Relaxed structures: Fm-3m ScAs(100) on Fm-3m MnO(100)

5 cells of ScAs(100) on 4 of MnO(100), with [031] along [001]; the film is strained by +2.7% and +0.7% in the plane and −0.5% along its normal. The learned potential PET-MAD placed the film on the substrate, for up to three pairs of terminations. DFT then relaxed up to 6 Å on each side of the interface, with the rest of the substrate held and the rest of the film rigid, and the same atoms of each slab alone.

The interface (25 As, 72 Mn, 72 O and 25 Sc atoms), relaxed in r2SCAN+rVV10:
194
Lattice="6.2823 6.158 0 -6.2823 6.158 0 0 0 44.8" pbc="T T F"
Mn 0 2.577 6.602
O -1.571 4.116 6.602
O 1.571 4.116 6.602
Mn -3.141 5.656 6.602
Mn 0 5.656 6.602
Mn 3.141 5.656 6.602
O -4.712 7.195 6.602
O -1.571 7.195 6.602
O 1.571 7.195 6.602
O 4.712 7.195 6.602
Mn -3.141 8.735 6.602
Mn 0 8.735 6.602
Mn 3.141 8.735 6.602
O -1.571 10.274 6.602
O 1.571 10.274 6.602
Mn 0 11.814 6.602
O 0 2.639 8.8
Mn -1.571 4.179 8.8
Mn 1.571 4.179 8.8
O -3.141 5.718 8.8
O 0 5.718 8.8
O 3.141 5.718 8.8
Mn -4.712 7.258 8.8
Mn -1.571 7.258 8.8
Mn 1.571 7.258 8.8
Mn 4.712 7.258 8.8
O -3.141 8.797 8.8
O 0 8.797 8.8
O 3.141 8.797 8.8
Mn -1.571 10.337 8.8
Mn 1.571 10.337 8.8
O 0 11.876 8.8
Mn 0 2.702 10.999
O -1.571 4.242 10.999
O 1.571 4.242 10.999
Mn -3.141 5.781 10.999
Mn 0 5.781 10.999
Mn 3.141 5.781 10.999
O -4.712 7.321 10.999
O -1.571 7.321 10.999
O 1.571 7.321 10.999
O 4.712 7.321 10.999
Mn -3.141 8.86 10.999
Mn 0 8.86 10.999
Mn 3.141 8.86 10.999
O -1.571 10.4 10.999
O 1.571 10.4 10.999
Mn 0 11.939 10.999
O 0 2.765 13.197
Mn -1.571 4.304 13.197
Mn 1.571 4.304 13.197
O -3.141 5.844 13.197
O 0 5.844 13.197
O 3.141 5.844 13.197
Mn -4.712 7.383 13.197
Mn -1.571 7.383 13.197
Mn 1.571 7.383 13.197
Mn 4.712 7.383 13.197
O -3.141 8.923 13.197
O 0 8.923 13.197
O 3.141 8.923 13.197
Mn -1.571 10.462 13.197
Mn 1.571 10.462 13.197
O 0 12.002 13.197
Mn 0 2.828 15.395
O -1.571 4.367 15.395
O 1.571 4.367 15.395
Mn -3.141 5.907 15.395
Mn 0 5.907 15.395
Mn 3.141 5.907 15.395
O -4.712 7.446 15.395
O -1.571 7.446 15.395
O 1.571 7.446 15.395
O 4.712 7.446 15.395
Mn -3.141 8.986 15.395
Mn 0 8.986 15.395
Mn 3.141 8.986 15.395
O -1.571 10.525 15.395
O 1.571 10.525 15.395
Mn 0 12.065 15.395
O 0 2.891 17.594
Mn -1.571 4.43 17.594
Mn 1.571 4.43 17.594
O -3.141 5.97 17.594
O 0 5.97 17.594
O 3.141 5.97 17.594
Mn -4.712 7.509 17.594
Mn -1.571 7.509 17.594
Mn 1.571 7.509 17.594
Mn 4.712 7.509 17.594
O -3.141 9.049 17.594
O 0 9.049 17.594
O 3.141 9.049 17.594
Mn -1.571 10.588 17.594
Mn 1.571 10.588 17.594
O 0 12.127 17.594
Mn 0.005 2.957 19.817
O -1.572 4.493 19.811
O 1.578 4.477 19.805
Mn -3.14 6.024 19.813
Mn -0.004 6.026 19.806
Mn 3.15 6.031 19.803
O -4.712 7.569 19.803
O -1.588 7.561 19.806
O 1.571 7.574 19.784
O 4.73 7.579 19.807
Mn -3.137 9.104 19.82
Mn -0.008 9.114 19.805
Mn 3.141 9.123 19.803
O -1.569 10.651 19.808
O 1.563 10.667 19.808
Mn -0.005 12.188 19.81
Mn 1.57 7.642 21.925
Mn -1.537 1.509 22.027
Mn 1.595 4.527 22.031
Mn -1.569 4.56 22.017
O 0.002 6.064 21.972
O 3.171 6.097 21.969
Mn -4.712 7.635 21.986
Mn -1.604 7.614 22.047
O -0.035 9.168 21.97
O 3.141 9.206 21.971
Mn -1.571 10.717 22.013
Mn 1.548 10.751 22.039
O 0.056 2.991 22.072
O -3.197 6.123 22.085
O -6.253 6.151 22.081
O -3.166 9.118 22.069
O 1.57 7.692 23.984
O -1.573 4.598 24.118
Mn 0.064 6.157 24.145
Mn 3.148 6.234 24.133
Mn -0.007 9.188 24.134
Mn 3.086 9.257 24.133
O -1.565 10.755 24.11
O -1.627 1.613 24.171
O 1.667 4.67 24.174
O -1.512 7.588 24.183
O 1.478 10.713 24.169
Mn -0.03 3.167 24.382
Mn -3.104 6.082 24.363
Mn 6.198 6.135 24.355
Mn -3.067 9.284 24.388
O 1.563 1.544 24.821
Sc 1.556 1.533 26.863
As 0.237 4.014 27.084
As -3.414 5.211 27.08
As 5.308 6.402 27.084
As 1.552 7.692 27.093
As -2.205 8.981 27.088
Sc -2.197 2.723 27.274
Sc 2.76 5.214 27.277
Sc -0.981 6.504 27.269
Sc 0.342 10.17 27.273
As 1.552 1.532 29.835
As -2.215 2.756 29.895
Sc 0.298 3.96 29.863
As 2.8 5.226 29.896
Sc -3.475 5.262 29.861
As -0.963 6.466 29.894
Sc 5.363 6.462 29.863
Sc 1.551 7.691 29.885
Sc -2.258 8.917 29.863
As 0.304 10.154 29.895
Sc 1.552 1.532 32.593
Sc -2.217 2.764 32.593
As 0.296 3.995 32.593
As -3.473 5.227 32.593
Sc 2.809 5.227 32.593
Sc -0.96 6.458 32.593
As 5.322 6.458 32.593
As 1.552 7.69 32.593
As -2.217 8.922 32.593
Sc 0.296 10.153 32.593
As 1.549 1.533 35.292
As -2.22 2.765 35.292
Sc 0.297 3.998 35.317
Sc -3.472 5.23 35.317
As 2.806 5.228 35.292
As -0.964 6.46 35.292
Sc 5.323 6.461 35.317
Sc 1.553 7.693 35.317
Sc -2.216 8.925 35.317
As 0.293 10.155 35.292
Sc 1.548 1.538 37.914
Sc -2.221 2.769 37.914
Sc 2.804 5.232 37.914
Sc -0.965 6.464 37.914
Sc 0.291 10.159 37.914
As 0.295 3.997 38.09
As -3.474 5.229 38.09
As 5.321 6.461 38.09
As 1.552 7.692 38.09
As -2.218 8.924 38.09

The strained slab of Fm-3m ScAs(100) alone (25 As and 25 Sc atoms), relaxed in r2SCAN+rVV10:
50
Lattice="6.2823 6.158 0 -6.2823 6.158 0 0 0 24" pbc="T T F"
As 0.298 3.992 6.503
As -3.471 5.223 6.504
As 5.324 6.454 6.503
As 1.555 7.686 6.504
As -2.214 8.917 6.503
Sc 1.548 1.529 6.679
Sc -2.22 2.765 6.678
Sc 2.807 5.226 6.679
Sc -0.961 6.46 6.678
Sc 0.293 10.152 6.678
As 1.552 1.528 9.301
As -2.216 2.759 9.301
Sc 0.297 3.991 9.272
Sc -3.472 5.223 9.272
As 2.81 5.222 9.301
As -0.96 6.454 9.3
Sc 5.323 6.453 9.273
Sc 1.555 7.686 9.274
Sc -2.215 8.918 9.272
As 0.296 10.149 9.301
Sc 1.557 1.526 12
Sc -2.213 2.758 12
As 0.3 3.989 12
As -3.469 5.221 12
Sc 2.813 5.221 12
Sc -0.956 6.452 12
As 5.326 6.452 12
As 1.557 7.684 12
As -2.213 8.916 12
Sc 0.3 10.147 12
As 1.554 1.527 14.7
As -2.216 2.759 14.7
Sc 0.301 3.992 14.725
Sc -3.468 5.224 14.725
As 2.81 5.222 14.7
As -0.959 6.454 14.7
Sc 5.327 6.455 14.725
Sc 1.558 7.687 14.725
Sc -2.212 8.919 14.725
As 0.297 10.149 14.7
Sc 1.552 1.532 17.322
Sc -2.217 2.763 17.322
Sc 2.809 5.226 17.322
Sc -0.961 6.458 17.322
Sc 0.296 10.153 17.322
As 0.3 3.991 17.497
As -3.47 5.223 17.497
As 5.325 6.455 17.497
As 1.556 7.686 17.497
As -2.213 8.918 17.497
